Relaxed point defects in ScHf3N2 (P-3m1)

Each is one defect in a periodic cell, named by the atoms that it adds and removes. Nearby atoms may have rearranged, and its site needn't be the most stable one. Unless it was free, the lattice is the bulk crystal's, which may come from another functional.

One interstitial Cl atom (ClHf36N24Sc12, net moment 2.6 μB), relaxed in r2SCAN with the lattice free:
73
Lattice="-0.014 0.0081 10.4323 9.6965 5.6039 -0.0086 -9.6917 5.5955 0.0173" pbc="T T T"
N -4.859 2.805 0.03
N -1.644 2.805 0.011
N -3.26 5.614 0.033
N -0.019 5.62 0.011
N 6.467 5.619 0.022
N -1.627 8.404 0.03
N 1.604 8.388 0.031
Sc -0.095 3.787 1.207
Hf 3.295 3.759 1.173
Hf -8.068 6.461 1.191
Hf -3.25 3.746 1.287
Sc 6.456 3.752 1.293
Hf -4.865 6.541 1.278
Hf -1.637 6.54 1.287
Hf 1.601 6.549 1.265
Hf 4.844 6.539 1.275
Hf 8.058 6.542 1.257
Hf -0.004 9.334 1.284
Sc 3.216 9.331 1.302
Cl 1.593 2.812 2.631
Hf -4.869 4.68 3.994
Hf -1.64 4.679 4.002
Hf 4.825 4.687 3.998
Hf 8.039 4.69 3.979
Hf -3.255 7.475 3.994
Sc -0.025 7.493 3.97
Hf 3.195 7.49 3.988
Sc 6.427 7.477 3.961
Hf 1.591 10.275 4.006
Hf -0.108 1.866 4.09
Hf 1.562 4.759 4.09
Sc -6.411 7.433 4.073
N -3.245 5.606 5.247
N 6.416 5.61 5.232
N 1.587 8.436 5.241
N -4.878 2.816 5.25
N -1.659 2.811 5.278
N 4.831 2.82 5.252
N -6.486 5.6 5.269
N -0.032 5.63 5.278
N 3.209 5.632 5.268
N 9.655 5.607 5.26
N -1.646 8.415 5.25
N 1.579 2.82 5.375
Hf 1.589 0.943 6.504
Sc -6.481 3.749 6.522
Hf -3.262 3.735 6.498
Sc 6.436 3.741 6.505
Hf 3.21 3.751 6.504
Hf -4.851 6.533 6.516
Hf 8.015 6.532 6.51
Hf -1.634 6.556 6.498
Hf 1.587 6.591 6.518
Hf 4.822 6.567 6.487
Hf -0.039 9.338 6.496
Sc -0.037 3.753 6.553
Sc 3.209 1.879 9.142
Sc -3.264 1.891 9.191
Hf -0.038 1.882 9.192
Hf -4.885 4.672 9.215
Hf -1.668 4.695 9.196
Hf 1.583 4.69 9.192
Hf 4.854 4.705 9.177
Hf 8.047 4.67 9.199
Hf -3.257 7.493 9.215
Sc -0.038 7.479 9.191
Hf 3.217 7.494 9.208
Hf 1.59 10.241 9.186
N 1.593 2.812 10.32
N 4.832 2.822 10.418
N -6.488 5.598 10.435
N 3.214 5.629 10.427
N 9.66 5.604 10.418
